Relaxed point defects in Ag2HgSnTe4 (I-42m)

Each is one defect in a periodic cell, named by the atoms that it adds and removes. Nearby atoms may have rearranged, and its site needn't be the most stable one. Unless it was free, the lattice is the bulk crystal's, which may come from another functional.

One Hg vacancy (Ag12Hg5Sn6Te24), relaxed in r2SCAN+rVV10:
47
Lattice="3.2163 -9.6488 -6.4413 3.2163 9.6488 -6.4413 19.2976 -12.8651 -12.8826" pbc="T T T"
Te 24.213 -11.362 -24.347
Ag 22.607 -12.77 -22.639
Te 20.913 -11.292 -21.006
Sn 19.338 -6.412 -19.371
Sn 19.315 -12.861 -19.311
Te 17.741 -4.843 -17.662
Te 20.879 -14.449 -17.621
Te 17.732 -11.293 -17.615
Te 20.86 -8.019 -17.618
Ag 16.089 -6.428 -16.118
Ag 12.864 -3.207 -16.111
Ag 19.226 -16.008 -15.983
Ag 16.173 -12.946 -15.977
Ag 19.394 -9.729 -15.998
Te 14.496 -11.194 -14.597
Te 17.661 -8.079 -14.555
Te 14.501 -4.796 -14.543
Te 11.212 -1.641 -14.541
Te 17.8 -14.381 -14.312
Hg 12.911 -12.877 -12.929
Hg 12.841 -6.459 -12.877
Sn 16.101 -9.674 -12.833
Sn 9.62 -3.203 -12.823
Hg 12.839 -0.02 -12.839
Te 7.933 -1.512 -11.464
Te 11.243 -11.233 -11.24
Te 8.031 -8.083 -11.192
Te 14.516 -8.032 -11.184
Te 11.275 -4.783 -11.177
Te 11.194 1.652 -11.209
Ag 6.517 -3.125 -9.774
Ag 9.549 -0.095 -9.77
Ag 6.326 3.128 -9.779
Ag 12.87 -9.646 -9.656
Ag 9.651 -6.435 -9.676
Te 8.001 -4.816 -8.152
Te 11.263 -8.032 -8.089
Te 4.85 -1.582 -8.137
Te 7.997 1.58 -8.146
Te 4.878 4.832 -8.132
Te 4.716 -8.148 -7.875
Sn 6.396 -6.453 -6.52
Hg 3.215 -3.221 -6.437
Sn 6.416 0.006 -6.45
Hg 3.213 3.266 -6.433
Te 4.852 -4.871 -4.773
Ag 3.13 0.083 -3.11
